Relaxed point defects in BaSrO2 (R-3m)

Each is one defect in a periodic cell, named by the atoms that it adds and removes. Nearby atoms may have rearranged, and its site needn't be the most stable one. Unless it was free, the lattice is the bulk crystal's, which may come from another functional.

One interstitial Si atom (Ba16O32SiSr16), relaxed in r2SCAN with the lattice free:
65
Lattice="-7.6556 -4.4199 -6.1335 -0.1271 -8.7733 6.2419 -7.6614 4.2767 6.2418" pbc="T T T"
O -5.839 -3.369 -4.44
Sr -8.253 -4.763 -3.546
O -7.465 -4.309 -1.401
Ba -9.635 -9.834 0.054
Ba -7.702 -6.565 0.067
Ba -13.335 -3.424 0.054
Ba -9.538 -3.385 0.067
Ba -5.696 -3.287 0.074
Ba -1.864 -3.242 0.102
Ba -3.741 0.01 0.102
O -9.565 -11.783 1.599
O -14.988 -2.39 1.599
O -3.916 -8.774 1.738
O -7.702 -8.726 1.726
O -9.683 -5.589 1.713
O -5.887 -5.574 1.687
O -2.039 -5.463 1.732
O -11.409 -2.304 1.726
O -7.772 -2.309 1.687
O -9.558 0.999 1.738
O -5.752 0.968 1.732
O -11.579 -8.894 1.787
O -13.493 -5.579 1.787
O -4.104 -2.368 2.159
Sr -11.536 -11.002 3.133
Sr -2.016 -7.666 3.129
Sr -15.298 -4.487 3.133
Sr -7.648 2.09 3.129
Sr -7.63 -10.672 3.207
Sr -13.456 -7.767 3.186
Sr -9.658 -7.715 3.205
Sr -5.815 -7.702 3.194
Sr -4.093 -4.64 3.195
Sr -11.512 -4.504 3.205
Sr -7.791 -4.497 3.192
Sr -13.058 -1.269 3.207
Sr -9.579 -1.183 3.194
Sr -6.066 -1.222 3.195
Si -2.992 -1.726 3.28
O -2.486 -3.023 4.287
O -3.862 -0.639 4.287
O -9.669 -9.961 4.633
O -11.569 -6.677 4.633
O -7.769 -6.675 4.629
O -13.463 -3.39 4.633
O -9.667 -3.389 4.629
O -5.778 -9.836 4.661
O -3.905 -6.668 4.678
O -5.978 -3.45 4.672
O -11.409 -0.084 4.661
O -7.729 -0.045 4.678
Ba -11.551 -8.859 6.295
Ba -7.771 -8.821 6.316
Ba -13.449 -5.571 6.295
Ba -9.671 -5.582 6.314
Ba -5.9 -5.586 6.304
Ba -11.526 -2.317 6.316
Ba -7.789 -2.314 6.304
Ba -4.025 -2.322 6.382
O -7.763 -4.48 7.984
Sr -11.547 -6.665 9.448
O -5.763 -5.584 10.746
O -7.719 -2.196 10.746
O -9.651 -5.57 10.874
Ba -7.612 -4.393 12.111
